Relaxed point defects in TaNbC2 (P63/mmc)

Each is one defect in a periodic cell, named by the atoms that it adds and removes. Nearby atoms may have rearranged, and its site needn't be the most stable one. Unless it was free, the lattice is the bulk crystal's, which may come from another functional.

Cu in place of one Ta atom (C36CuNb18Ta17), relaxed in r2SCAN:
72
Lattice="-9.3886 0 0 4.6943 -8.1308 0 0 0 10.5198" pbc="T T T"
Cu -4.69 -8.129 0.002
Ta -1.619 -8.129 0.001
Ta 1.626 -8.129 0.001
Ta -6.227 -5.469 0.001
Ta -3.155 -5.468 0.001
Ta -7.85 -2.659 0.001
Ta -4.691 -2.708 0.033
Ta -1.533 -2.659 0.001
C -4.691 -6.292 1.29
C -1.567 -6.325 1.26
C 1.574 -6.325 1.26
C -6.256 -3.612 1.27
C -3.126 -3.612 1.27
C 0.003 -3.605 1.26
C -7.795 -0.916 1.29
C -4.691 -0.901 1.27
C -1.587 -0.916 1.29
Nb -3.131 -7.229 2.613
Nb 0.003 -7.227 2.624
Nb 3.139 -7.229 2.612
Nb -1.562 -4.515 2.624
Nb 1.569 -4.514 2.623
Nb 0.004 -1.798 2.612
Nb -4.691 -4.491 2.657
Nb -6.235 -1.817 2.657
Nb -3.147 -1.817 2.657
C -4.691 -6.321 3.996
C -1.566 -6.325 3.995
C 1.573 -6.325 3.995
C -6.257 -3.612 4.011
C -3.125 -3.612 4.012
C 0.004 -3.606 3.995
C -7.82 -0.902 3.996
C -4.691 -0.9 4.012
C -1.562 -0.902 3.996
Ta 0.003 -5.419 5.246
Ta -4.691 -8.129 5.261
Ta -1.56 -8.129 5.261
Ta 1.568 -8.129 5.261
Ta -6.256 -5.418 5.261
Ta -3.126 -5.418 5.261
Ta -7.82 -2.709 5.261
Ta -4.691 -2.708 5.275
Ta -1.562 -2.709 5.261
C -3.125 -7.225 6.527
C 0.004 -7.227 6.511
C 3.132 -7.225 6.527
C -4.691 -4.521 6.527
C -1.562 -4.514 6.511
C 1.569 -4.514 6.511
C -6.261 -1.802 6.527
C -3.121 -1.802 6.527
C 0.004 -1.806 6.527
Nb -4.691 -6.329 7.91
Nb -1.541 -6.31 7.866
Nb 1.547 -6.31 7.865
Nb -6.257 -3.612 7.899
Nb -3.125 -3.612 7.899
Nb 0.003 -3.636 7.865
Nb -7.826 -0.898 7.91
Nb -4.691 -0.9 7.899
Nb -1.555 -0.898 7.91
C -3.1 -7.211 9.232
C 3.107 -7.211 9.233
C 0.003 -1.834 9.233
C 0.003 -7.226 9.253
C -4.691 -4.522 9.262
C -1.562 -4.515 9.253
C 1.568 -4.515 9.253
C -6.261 -1.802 9.262
C -3.12 -1.802 9.262
Ta 0.003 -5.419 10.489

Cu in place of one Nb atom (C36CuNb17Ta18), relaxed in r2SCAN:
72
Lattice="-9.3886 0 0 4.6943 -8.1308 0 0 0 10.5198" pbc="T T T"
Ta 0.004 -5.419 0.008
Ta -7.82 -2.708 0.008
Ta -4.691 -2.701 0.023
Ta -1.562 -2.708 0.008
Ta -6.249 -0.002 0.023
Ta -3.133 -0.002 0.022
C -4.691 -6.322 1.254
C -1.566 -6.319 1.259
C 1.573 -6.319 1.258
C -6.256 -3.618 1.258
C -3.126 -3.617 1.259
C 0.003 -3.612 1.26
C -7.825 -0.899 1.258
C -4.691 -0.901 1.275
C -1.556 -0.899 1.258
Nb -3.13 -7.223 2.627
Nb 0.003 -7.22 2.622
Nb 3.137 -7.223 2.627
Nb -4.691 -4.52 2.627
Nb -1.566 -4.518 2.63
Nb 1.573 -4.518 2.63
Nb -6.26 -1.807 2.622
Nb -3.122 -1.807 2.622
Nb 0.003 -1.8 2.63
C -4.691 -6.322 3.999
C -1.565 -6.319 3.993
C 1.572 -6.319 3.993
C -6.257 -3.616 3.992
C -3.125 -3.617 3.993
C 0.003 -3.612 3.993
C -7.825 -0.9 3.992
C -4.691 -0.902 3.953
C -1.557 -0.9 3.993
Ta 0.003 -5.422 5.244
Ta -7.818 -2.707 5.244
Ta -4.691 -2.697 5.213
Ta -1.564 -2.707 5.244
Ta -6.246 -0.004 5.213
Ta -3.136 -0.004 5.213
Ta -4.691 -8.101 5.304
Ta -6.231 -5.433 5.304
Ta -3.151 -5.433 5.304
C -3.091 -7.246 6.492
C 0.003 -7.228 6.504
C 3.098 -7.246 6.491
C -4.691 -4.474 6.492
C -1.567 -4.518 6.528
C 1.573 -4.518 6.528
C -6.254 -1.804 6.504
C -3.128 -1.804 6.504
C 0.003 -1.799 6.528
Nb -1.553 -6.34 7.88
Nb 1.56 -6.34 7.88
Nb -6.244 -3.596 7.88
Nb -3.138 -3.596 7.88
Nb 0.004 -3.612 7.886
Nb -7.8 -0.899 7.88
Nb -4.691 -0.901 7.882
Nb -1.581 -0.899 7.88
Cu -4.69 -6.321 8.339
C -1.566 -4.518 9.246
C 1.573 -4.518 9.246
C 0.003 -1.799 9.246
C -3.086 -7.248 9.262
C 0.003 -7.227 9.264
C 3.094 -7.248 9.262
C -4.691 -4.469 9.262
C -6.254 -1.804 9.264
C -3.128 -1.804 9.264
Ta -4.691 -8.124 10.499
Ta -6.251 -5.421 10.499
Ta -3.13 -5.421 10.5

Cu in place of one C atom (C35CuNb18Ta18), relaxed in r2SCAN:
72
Lattice="-9.3886 0 0 4.6943 -8.1308 0 0 0 10.5198" pbc="T T T"
Ta -1.572 -8.126 0.001
Ta 1.572 -8.126 0.001
Ta 0 -5.437 0.017
Ta -7.81 -2.702 0.017
Ta -4.694 -2.719 0.001
Ta -1.579 -2.702 0.017
C -1.551 -6.328 1.254
C 1.551 -6.328 1.254
C -6.263 -3.599 1.254
C -3.126 -3.599 1.254
C 0 -3.614 1.271
C -7.813 -0.914 1.254
C -4.694 -0.903 1.255
C -1.575 -0.914 1.254
Cu -4.694 -6.324 1.452
Nb 0 -7.232 2.642
Nb -1.564 -4.517 2.626
Nb 1.564 -4.517 2.626
Nb -6.255 -1.804 2.642
Nb -3.134 -1.804 2.642
Nb 0 -1.807 2.626
Nb -2.962 -7.324 2.696
Nb 2.962 -7.324 2.696
Nb -4.694 -4.323 2.696
C -4.694 -6.324 3.865
C -1.539 -6.314 4.023
C 1.539 -6.314 4.023
C -6.281 -3.596 4.023
C -3.108 -3.596 4.023
C 0 -3.614 3.988
C -7.819 -0.931 4.023
C -4.694 -0.903 4.018
C -1.569 -0.931 4.023
Ta -4.694 -8.125 5.238
Ta -6.254 -5.424 5.238
Ta -3.135 -5.424 5.238
Ta 0 -5.424 5.267
Ta -7.821 -2.709 5.267
Ta -4.694 -2.706 5.271
Ta -1.568 -2.709 5.267
Ta -6.256 -0.002 5.271
Ta -3.133 -0.002 5.271
C -3.137 -7.223 6.517
C 0 -7.235 6.534
C 3.137 -7.223 6.517
C -4.694 -4.525 6.517
C -1.579 -4.526 6.516
C 1.579 -4.526 6.516
C -6.253 -1.803 6.534
C -3.136 -1.803 6.534
C 0 -1.79 6.516
Nb -4.694 -6.324 7.901
Nb -1.563 -6.323 7.881
Nb 1.563 -6.323 7.881
Nb -6.26 -3.612 7.881
Nb -3.128 -3.612 7.881
Nb 0 -3.614 7.903
Nb -7.824 -0.905 7.881
Nb -4.694 -0.903 7.898
Nb -1.565 -0.905 7.881
C -3.125 -7.23 9.248
C 3.125 -7.23 9.248
C -4.694 -4.512 9.248
C -1.545 -4.506 9.236
C 1.545 -4.506 9.236
C 0 -1.829 9.236
C 0 -7.235 9.259
C -6.252 -1.803 9.259
C -3.136 -1.803 9.259
Ta -3.045 -5.372 10.41
Ta 3.045 -5.372 10.41
Ta 0 -0.097 10.41
